Relaxed point defects in Al4CON2 (I-42m)

Each is one defect in a periodic cell, named by the atoms that it adds and removes. Nearby atoms may have rearranged, and its site needn't be the most stable one. Unless it was free, the lattice is the bulk crystal's, which may come from another functional.

N in place of one C atom (Al80C19N41O20, charge +1), relaxed in r2SCAN:
160
Lattice="8.7817 4.3908 -8.9591 4.3908 -8.7817 -8.9591 -4.3908 8.7817 -8.9591" pbc="T T T"
Al 7.66 5.513 -23.539
C 6.597 2.202 -22.408
C 6.587 6.585 -22.402
Al 5.526 1.127 -21.259
Al 9.908 1.121 -21.255
Al 7.662 3.268 -21.251
Al 5.516 5.512 -21.254
N 6.592 0 -20.16
N 4.396 2.195 -20.163
N 8.786 2.193 -20.16
N 6.587 4.389 -20.159
N 4.391 6.584 -20.159
N 6.578 8.787 -20.159
Al 9.857 -1.074 -19.069
Al 3.336 1.075 -19.066
Al 7.717 1.07 -19.062
Al 5.468 3.317 -19.061
Al 3.32 5.462 -19.062
Al 7.709 5.461 -19.061
Al 5.465 7.703 -19.061
O 11.012 -2.227 -17.916
C 4.396 0 -17.918
C 8.792 -0.007 -17.918
O 2.163 2.16 -17.922
O 6.59 2.191 -17.919
C 4.384 4.38 -17.918
O 6.582 6.582 -17.918
C 4.39 8.776 -17.919
Al 9.841 -3.314 -16.774
Al 3.332 -1.077 -16.774
Al 7.711 -1.071 -16.774
Al 1.078 1.079 -16.786
Al 5.469 1.074 -16.775
Al 9.855 1.077 -16.775
Al 3.316 3.315 -16.768
Al 7.711 3.318 -16.776
Al 1.072 5.469 -16.773
Al 5.46 5.455 -16.775
Al 3.318 7.703 -16.773
Al 5.465 9.835 -16.771
Al 3.312 12.093 -16.785
N 11.004 -4.384 -15.715
N 4.388 -2.197 -15.676
N 8.784 -2.194 -15.676
N 2.169 -0.007 -15.715
N 6.588 0.001 -15.677
N -0.006 2.17 -15.714
N 4.385 2.187 -15.677
N 8.783 2.196 -15.678
N 2.189 4.385 -15.68
N 6.584 4.386 -15.677
N 4.39 6.58 -15.676
N 2.201 8.787 -15.679
N 6.586 8.776 -15.674
N 4.397 11.001 -15.714
Al 9.915 -5.508 -14.591
Al 3.268 -3.273 -14.578
Al 7.656 -3.268 -14.583
Al 1.121 -1.122 -14.582
Al 5.516 -1.123 -14.583
Al 9.904 -1.118 -14.579
Al 3.257 1.117 -14.591
Al 7.66 1.126 -14.583
Al 1.114 3.263 -14.591
Al 5.512 3.264 -14.582
Al 3.266 5.509 -14.58
Al 7.659 5.51 -14.585
Al 5.517 7.647 -14.578
Al 1.124 7.663 -14.58
Al 3.276 9.91 -14.591
O 4.39 -4.398 -13.429
O 8.789 -4.391 -13.449
C 2.193 -2.194 -13.443
C 6.586 -2.195 -13.439
O 0 0 -13.448
O 4.383 0 -13.448
O 8.782 0.007 -13.429
C 2.184 2.189 -13.448
C 6.588 2.197 -13.435
O -0.006 4.389 -13.447
O 4.392 4.385 -13.43
C 2.195 6.586 -13.439
C 6.593 6.575 -13.429
O -0.002 8.787 -13.43
O 4.396 8.783 -13.448
Al 3.273 -5.524 -12.286
Al 7.663 -5.513 -12.3
Al 5.514 -3.265 -12.294
Al 3.264 -1.122 -12.295
Al 7.658 -1.125 -12.294
Al 1.118 1.122 -12.292
Al 5.509 1.122 -12.299
Al 9.899 1.133 -12.286
Al -1.127 3.269 -12.295
Al 3.256 3.264 -12.3
Al 7.659 3.27 -12.296
Al 1.118 5.516 -12.297
Al 5.519 5.505 -12.286
Al -1.129 7.667 -12.286
Al 3.272 7.657 -12.297
N 4.396 -6.613 -11.163
N 2.203 -4.396 -11.2
N 6.588 -4.393 -11.201
N 4.389 -2.193 -11.2
N 2.194 0.001 -11.2
N 6.584 0.002 -11.201
N -0.005 2.197 -11.2
N 4.386 2.196 -11.204
N 8.775 2.222 -11.163
N 2.188 4.391 -11.201
N 6.61 4.385 -11.163
N -0.006 6.592 -11.198
N 4.396 6.58 -11.198
N -2.221 8.787 -11.163
Al 5.467 -5.45 -10.104
Al 3.316 -3.312 -10.102
Al 1.072 -1.071 -10.102
Al 5.461 -1.071 -10.103
Al 3.313 1.074 -10.102
Al 7.705 1.059 -10.104
Al 1.064 3.321 -10.103
Al 5.445 3.315 -10.106
Al -1.076 5.465 -10.109
Al 3.312 5.463 -10.104
Al 7.702 5.469 -10.092
Al -3.313 7.703 -10.091
Al 1.078 7.709 -10.104
C 4.391 -4.386 -8.96
O 2.199 -2.191 -8.958
O 6.586 -2.195 -8.96
C 0 0 -8.959
C 4.397 0.011 -8.959
O 2.191 2.199 -8.96
O 6.619 2.23 -8.962
C -0.011 4.398 -8.959
C 4.385 4.391 -8.959
O -2.231 6.618 -8.956
O 2.195 6.586 -8.958
Al 3.316 -5.446 -7.812
Al 3.321 -1.064 -7.815
Al 1.07 1.072 -7.817
Al 5.464 1.076 -7.809
Al -1.074 3.313 -7.816
Al 3.312 3.317 -7.816
Al 1.071 5.461 -7.815
N 2.196 -4.386 -6.715
N 4.391 -2.189 -6.717
N 2.197 0.005 -6.718
N -0.002 2.194 -6.719
N 4.396 2.203 -6.718
N 2.193 4.39 -6.718
Al 3.264 -3.256 -5.619
Al 1.122 -1.119 -5.626
Al 3.269 1.127 -5.622
Al 1.121 3.265 -5.623
C 2.188 -2.184 -4.47
O -0.001 0 -4.471
C 2.193 2.194 -4.475
Al 1.121 1.121 -3.337
N -0.001 0 0

O in place of one N atom (Al80C20N39O21, charge +1), relaxed in r2SCAN:
160
Lattice="8.7817 4.3908 -8.9591 4.3908 -8.7817 -8.9591 -4.3908 8.7817 -8.9591" pbc="T T T"
Al 7.633 5.459 -23.499
C 6.589 2.198 -22.403
C 6.608 6.592 -22.41
Al 5.515 1.122 -21.259
Al 9.902 1.122 -21.257
Al 5.519 5.51 -21.256
Al 7.652 3.254 -21.242
N 6.585 0 -20.158
N 10.976 -0.003 -20.158
N 4.394 2.195 -20.161
N 8.781 2.191 -20.156
N 6.587 4.39 -20.158
N 4.397 6.582 -20.166
N 6.586 8.779 -20.16
Al 9.84 -1.068 -19.074
Al 3.33 1.067 -19.074
Al 7.707 1.07 -19.058
Al 5.462 3.316 -19.06
Al 3.319 5.462 -19.065
Al 7.707 5.46 -19.055
Al 5.465 7.704 -19.062
O 6.585 -2.194 -17.916
O 10.98 -2.194 -17.904
C 4.386 0.003 -17.914
C 8.784 -0.004 -17.914
O 2.19 2.194 -17.904
O 6.585 2.193 -17.916
C 4.388 4.39 -17.918
O 6.585 6.583 -17.916
C 4.389 8.777 -17.923
Al 9.838 -3.321 -16.771
Al 3.32 -1.079 -16.777
Al 7.705 -1.074 -16.771
Al 1.125 1.049 -16.818
Al 5.464 1.073 -16.771
Al 9.849 1.078 -16.777
Al 3.331 3.32 -16.77
Al 7.709 3.317 -16.774
Al 1.068 5.471 -16.779
Al 5.464 5.461 -16.774
Al 3.317 7.707 -16.778
Al 5.464 9.846 -16.78
Al 3.319 12.091 -16.78
N 10.99 -4.382 -15.683
N 4.386 -2.192 -15.677
N 8.78 -2.199 -15.672
N 2.185 0.014 -15.675
N 6.585 0 -15.677
O -0.001 2.195 -15.679
N 4.39 2.198 -15.672
N 8.784 2.192 -15.677
N 2.18 4.382 -15.683
N 6.586 4.389 -15.678
N 4.386 6.582 -15.681
N 2.194 8.781 -15.682
N 6.583 8.78 -15.68
N 4.392 10.976 -15.686
Al 9.897 -5.518 -14.581
Al 3.265 -3.27 -14.584
Al 7.65 -3.27 -14.578
Al 1.123 -1.137 -14.588
Al 5.511 -1.123 -14.581
Al 9.895 -1.126 -14.578
Al 3.275 1.125 -14.578
Al 7.658 1.122 -14.58
Al 5.52 3.27 -14.578
Al 3.273 5.517 -14.581
Al 7.658 5.514 -14.584
Al 1.121 7.661 -14.587
Al 5.512 7.657 -14.584
Al 3.267 9.901 -14.587
Al 1.145 3.322 -14.54
O -0.002 0.005 -13.454
C 2.172 2.189 -13.45
O -0.001 4.386 -13.454
O 4.387 -4.391 -13.442
O 8.785 -4.388 -13.439
C 2.194 -2.194 -13.44
C 6.581 -2.196 -13.436
O 4.385 0.006 -13.439
O 8.785 -0.007 -13.439
C 6.589 2.195 -13.436
O 4.385 4.387 -13.439
C 2.191 6.583 -13.444
C 6.582 6.584 -13.44
O 0 8.781 -13.442
O 4.388 8.781 -13.442
Al 3.264 -5.513 -12.302
Al 7.658 -5.515 -12.295
Al 5.508 -3.271 -12.296
Al 3.266 -1.124 -12.293
Al 7.655 -1.125 -12.293
Al 1.118 1.123 -12.281
Al 5.515 1.124 -12.293
Al 9.904 1.124 -12.292
Al -1.121 3.267 -12.281
Al 3.26 3.271 -12.297
Al 7.662 3.27 -12.296
Al 1.126 5.527 -12.284
Al 5.512 5.514 -12.295
Al -1.123 7.659 -12.298
Al 3.264 7.66 -12.299
N 4.39 -6.587 -11.206
N 6.583 -4.393 -11.197
N 4.386 -2.203 -11.193
N 2.193 0.002 -11.201
N 6.585 0 -11.199
N -0.001 2.195 -11.192
N 4.383 2.199 -11.207
N 8.784 2.202 -11.192
N 2.192 4.391 -11.199
N 6.587 4.392 -11.198
N -0.002 6.59 -11.197
N 4.385 6.585 -11.202
N -2.196 8.784 -11.199
Al 5.462 -5.467 -10.117
Al 3.314 -3.324 -10.102
Al 1.071 -1.073 -10.103
Al 5.46 -1.071 -10.106
Al 3.315 1.077 -10.103
Al 7.71 1.07 -10.105
Al 1.072 3.321 -10.096
Al 5.46 3.319 -10.106
Al -1.073 5.464 -10.104
Al 3.316 5.465 -10.101
Al 7.708 5.466 -10.118
Al -3.316 7.715 -10.102
Al 1.072 7.711 -10.099
O 2.197 -2.2 -8.959
O 6.578 -2.201 -8.96
C 0.001 -0.003 -8.958
C 4.39 0.004 -8.964
O 2.194 2.198 -8.957
O 6.591 2.2 -8.96
C -0.004 4.394 -8.958
C 4.391 4.391 -8.959
O -2.2 6.59 -8.959
C 4.383 -8.76 -8.948
C 4.395 -4.413 -8.949
Al 3.263 -5.439 -7.86
Al 3.315 -1.065 -7.821
Al 1.071 1.073 -7.815
Al 5.462 1.073 -7.819
Al -1.073 3.318 -7.815
Al 3.315 3.32 -7.815
Al 1.07 5.464 -7.815
N 2.203 -4.406 -6.716
N 4.386 -2.195 -6.727
N 2.196 0.001 -6.721
N -0.001 2.195 -6.72
N 4.393 2.199 -6.722
N 2.193 4.392 -6.72
Al 3.264 -3.254 -5.628
Al 1.123 -1.121 -5.625
Al 3.268 1.124 -5.626
Al 1.122 3.267 -5.625
C 2.194 -2.197 -4.481
O 0.002 0 -4.482
C 2.197 2.197 -4.482
Al 1.125 1.122 -3.343

C in place of one N atom (Al80C21N39O20, charge -1), relaxed in r2SCAN:
160
Lattice="8.7817 4.3908 -8.9591 4.3908 -8.7817 -8.9591 -4.3908 8.7817 -8.9591" pbc="T T T"
Al 7.642 5.524 -23.547
C 6.584 2.189 -22.393
O 8.784 4.369 -22.355
C 6.551 6.581 -22.377
Al 5.513 1.119 -21.253
Al 9.906 1.132 -21.255
Al 7.657 3.269 -21.253
Al 5.497 5.51 -21.24
N 6.587 0 -20.157
N 4.392 2.192 -20.16
N 8.779 2.195 -20.154
N 6.58 4.387 -20.152
N 6.586 8.778 -20.157
N 4.379 6.587 -20.143
Al 9.856 -1.069 -19.063
Al 3.319 1.069 -19.063
Al 7.706 1.075 -19.062
Al 5.457 3.318 -19.06
Al 3.31 5.463 -19.053
Al 7.707 5.467 -19.069
Al 5.461 7.711 -19.061
O 10.955 -2.197 -17.961
O 2.22 2.196 -17.96
C 4.398 -0.004 -17.923
C 8.776 0.004 -17.923
O 6.583 2.198 -17.917
C 4.388 4.391 -17.916
C 8.776 4.396 -17.921
O 2.198 6.594 -17.915
O 6.586 6.589 -17.916
C 4.394 8.788 -17.915
C 4.397 13.136 -17.939
Al 9.873 -3.319 -16.779
Al 3.333 -1.084 -16.779
Al 7.715 -1.071 -16.775
Al 1.065 1.054 -16.77
Al 5.46 1.071 -16.775
Al 9.842 1.083 -16.779
Al 3.302 3.319 -16.778
Al 7.702 3.326 -16.777
Al 1.071 5.456 -16.764
Al 5.458 5.465 -16.774
Al 3.321 7.713 -16.775
Al 5.465 9.863 -16.772
Al 3.322 12.108 -16.764
N 10.947 -4.421 -15.672
N 4.406 -2.205 -15.68
N 8.786 -2.198 -15.687
N 2.228 -0.031 -15.685
N 6.588 0 -15.68
N 10.947 0.03 -15.685
C 0.002 2.196 -15.679
N 4.39 2.199 -15.687
N 8.769 2.205 -15.68
N 2.227 4.422 -15.672
N 6.583 4.396 -15.676
N 4.402 6.601 -15.676
N 2.197 8.782 -15.677
N 4.395 10.98 -15.669
Al 9.895 -5.527 -14.577
Al 3.271 -3.261 -14.583
Al 7.669 -3.268 -14.583
Al 1.124 -1.105 -14.578
Al 5.519 -1.124 -14.582
Al 9.913 -1.125 -14.591
Al 3.262 1.125 -14.592
Al 7.656 1.124 -14.582
Al 1.143 3.258 -14.586
Al 5.506 3.268 -14.583
Al 3.28 5.527 -14.577
Al 7.658 5.516 -14.58
Al 1.125 7.654 -14.582
Al 5.523 7.667 -14.579
Al 3.268 9.909 -14.581
O 4.395 -4.389 -13.44
O 8.771 -4.402 -13.432
C 2.197 -2.191 -13.441
C 6.593 -2.197 -13.441
O 4.4 -0.001 -13.441
O 8.775 0.002 -13.441
C 2.234 2.2 -13.417
C 6.582 2.198 -13.441
O -0.001 4.414 -13.396
O 4.404 4.402 -13.432
O 8.78 4.39 -13.44
C 2.201 6.593 -13.434
C 6.593 6.593 -13.435
O -0.001 8.777 -13.438
O 4.395 8.787 -13.438
Al 3.272 -5.509 -12.287
Al 7.652 -5.518 -12.289
Al 5.517 -3.265 -12.295
Al 3.269 -1.114 -12.302
Al 7.661 -1.124 -12.294
Al 1.128 1.127 -12.306
Al 5.514 1.123 -12.294
Al 9.906 1.113 -12.302
Al -1.125 3.263 -12.307
Al 3.287 3.272 -12.281
Al 7.658 3.265 -12.295
Al 1.127 5.513 -12.293
Al 5.523 5.519 -12.289
Al -1.122 7.651 -12.296
Al 3.272 7.663 -12.294
N 4.393 -6.586 -11.195
N 2.193 -4.383 -11.203
N 6.585 -4.389 -11.199
N 4.394 -2.182 -11.213
N 2.2 0.003 -11.197
N 6.588 0 -11.198
N 0.002 2.196 -11.203
N 4.405 2.194 -11.185
N 8.782 2.182 -11.213
N 2.204 4.395 -11.193
N 6.591 4.389 -11.2
N 0.005 6.586 -11.195
N 4.392 6.59 -11.201
N -2.19 8.773 -11.203
Al 5.46 -5.46 -10.09
Al 3.317 -3.301 -10.116
Al 1.07 -1.065 -10.107
Al 5.464 -1.073 -10.103
Al 3.323 1.07 -10.102
Al 7.711 1.073 -10.102
Al 1.078 3.315 -10.11
Al 5.474 3.319 -10.095
Al -1.067 5.455 -10.108
Al 3.328 5.463 -10.101
Al 7.715 5.46 -10.091
Al -3.314 7.691 -10.115
Al 1.078 7.706 -10.103
C 4.387 -4.354 -8.98
O 2.187 -2.184 -8.965
C 4.39 -0.006 -8.956
O 2.199 2.193 -8.958
O 6.586 2.188 -8.956
C 0.008 4.385 -8.962
C 4.396 4.39 -8.957
O -2.183 6.574 -8.965
O 2.201 6.584 -8.958
Al 3.329 -5.445 -7.81
Al 3.32 -1.081 -7.814
Al 1.072 1.071 -7.818
Al 5.463 1.069 -7.816
Al -1.069 3.32 -7.818
Al 3.326 3.316 -7.814
Al 1.082 5.456 -7.817
N 4.389 -2.198 -6.71
N 2.192 -0.005 -6.722
N 0.001 2.195 -6.719
N 4.382 2.181 -6.717
N -2.189 4.396 -6.721
N 2.202 4.386 -6.717
Al 3.268 -3.286 -5.619
Al 1.122 -1.129 -5.624
Al 3.261 1.114 -5.621
Al 1.126 3.266 -5.621
C 2.195 -2.199 -4.481
C 2.191 2.188 -4.477
Al 1.121 1.118 -3.328

N in place of one O atom (Al80C20N41O19, charge -1), relaxed in r2SCAN:
160
Lattice="8.7817 4.3908 -8.9591 4.3908 -8.7817 -8.9591 -4.3908 8.7817 -8.9591" pbc="T T T"
Al 7.69 5.483 -23.493
C 6.565 2.175 -22.392
C 6.567 6.608 -22.404
Al 5.509 1.118 -21.25
Al 9.91 1.127 -21.254
Al 7.69 3.299 -21.303
Al 5.52 5.518 -21.257
N 6.583 -0.007 -20.154
N 4.385 2.192 -20.153
N 8.779 2.18 -20.158
N 6.573 4.39 -20.157
N 4.385 6.59 -20.158
Al 9.857 -1.072 -19.056
Al 3.318 1.071 -19.057
Al 7.713 1.074 -19.071
Al 5.464 3.325 -19.071
Al 3.32 5.464 -19.064
Al 7.713 5.462 -19.086
Al 5.461 7.709 -19.063
O 10.979 -2.195 -17.913
C 0 -0.001 -17.909
C 4.392 -0.004 -17.919
C 8.777 -0.002 -17.917
O 2.199 2.195 -17.915
O 6.586 2.197 -17.923
C 4.389 4.392 -17.918
O 6.586 6.589 -17.921
C 4.389 8.78 -17.919
Al 9.856 -3.323 -16.765
Al 3.316 -1.068 -16.765
Al 7.707 -1.071 -16.774
Al 1.07 1.069 -16.752
Al 5.462 1.075 -16.781
Al 9.852 1.073 -16.78
Al 3.319 3.321 -16.774
Al 7.709 3.321 -16.784
Al 1.073 5.462 -16.773
Al 5.464 5.467 -16.78
Al 3.318 7.71 -16.773
Al 5.456 9.855 -16.765
Al 3.32 12.103 -16.751
N 10.962 -4.388 -15.678
N 4.398 -2.198 -15.682
N 8.775 -2.193 -15.682
N 2.21 -0.003 -15.678
N 6.584 0.004 -15.68
N 0 2.209 -15.679
N 4.397 2.199 -15.684
N 8.779 2.198 -15.683
N 2.2 4.396 -15.68
N 6.588 4.395 -15.684
N 4.393 6.588 -15.677
N 2.191 8.775 -15.68
N 4.391 10.962 -15.679
Al 9.909 -5.52 -14.582
Al 3.273 -3.273 -14.586
Al 7.662 -3.269 -14.582
Al 5.511 -1.122 -14.582
Al 9.9 -1.118 -14.586
Al 3.263 1.129 -14.582
Al 7.655 1.128 -14.584
Al 1.128 3.262 -14.58
Al 5.513 3.272 -14.585
Al 3.268 5.516 -14.58
Al 7.66 5.515 -14.585
Al 1.122 7.657 -14.58
Al 5.517 7.662 -14.58
Al 3.263 9.91 -14.58
Al 1.091 -1.093 -14.534
O 4.402 -4.402 -13.439
O 8.776 -4.391 -13.439
C 2.215 -2.217 -13.445
C 6.586 -2.195 -13.442
N 0 0 -13.439
O 4.396 0 -13.439
O 8.77 0.011 -13.44
C 2.217 2.215 -13.432
C 6.585 2.201 -13.44
O 0 4.397 -13.439
O 4.401 4.402 -13.438
C 2.195 6.586 -13.436
C 6.592 6.587 -13.438
O -0.011 8.77 -13.438
O 4.391 8.776 -13.439
Al 3.272 -5.514 -12.292
Al 7.662 -5.517 -12.297
Al 5.516 -3.268 -12.297
Al 3.262 -1.128 -12.297
Al 7.657 -1.123 -12.297
Al 1.092 1.091 -12.344
Al 5.51 1.126 -12.298
Al 9.9 1.122 -12.293
Al -1.129 3.263 -12.295
Al 3.273 3.273 -12.291
Al 7.657 3.269 -12.293
Al 1.122 5.511 -12.295
Al 5.518 5.517 -12.294
Al -1.128 7.655 -12.294
Al 3.269 7.662 -12.295
N 4.395 -6.589 -11.194
N 2.2 -4.398 -11.194
N 6.588 -4.393 -11.2
N 4.397 -2.199 -11.198
N 2.209 0 -11.198
N 6.584 0.002 -11.2
N 0.003 2.21 -11.199
N 4.397 2.198 -11.194
N 8.777 2.197 -11.194
N -2.2 4.398 -11.194
N 2.198 4.398 -11.195
N 6.588 4.393 -11.195
N -0.004 6.584 -11.198
N 4.395 6.588 -11.198
N -2.198 8.779 -11.194
Al 5.468 -5.464 -10.098
Al 3.321 -3.319 -10.104
Al 1.068 -1.071 -10.126
Al 5.462 -1.073 -10.104
Al 3.316 1.065 -10.112
Al 7.705 1.072 -10.098
Al 1.068 3.316 -10.112
Al 5.464 3.319 -10.098
Al -1.075 5.463 -10.097
Al 3.32 5.465 -10.103
Al 7.712 5.462 -10.094
Al -3.322 7.709 -10.094
Al 1.071 7.707 -10.103
C 4.392 -4.389 -8.96
O 2.195 -2.198 -8.962
O 6.586 -2.196 -8.959
C 0 0 -8.969
C 4.392 -0.002 -8.959
O 2.195 2.193 -8.964
O 6.583 2.195 -8.956
C 0.004 4.392 -8.958
C 4.39 4.395 -8.96
O -2.198 6.586 -8.954
O 2.195 6.586 -8.959
Al 3.325 -5.465 -7.806
Al 3.318 -1.077 -7.821
Al 1.072 1.069 -7.824
Al 5.463 1.069 -7.814
Al -1.071 3.318 -7.82
Al 3.319 3.316 -7.821
Al 1.074 5.462 -7.815
N 2.193 -4.385 -6.725
N 4.389 -2.198 -6.718
N 2.193 -0.004 -6.725
N 0.003 2.193 -6.723
N 4.384 2.191 -6.724
N -2.193 4.385 -6.724
N 2.198 4.387 -6.721
Al 3.265 -3.272 -5.621
Al 1.122 -1.125 -5.626
Al 3.268 1.118 -5.626
Al 1.127 3.263 -5.624
C 2.189 -2.197 -4.479
O 0 0 -4.48
C 2.197 2.189 -4.48
Al 1.125 1.121 -3.334
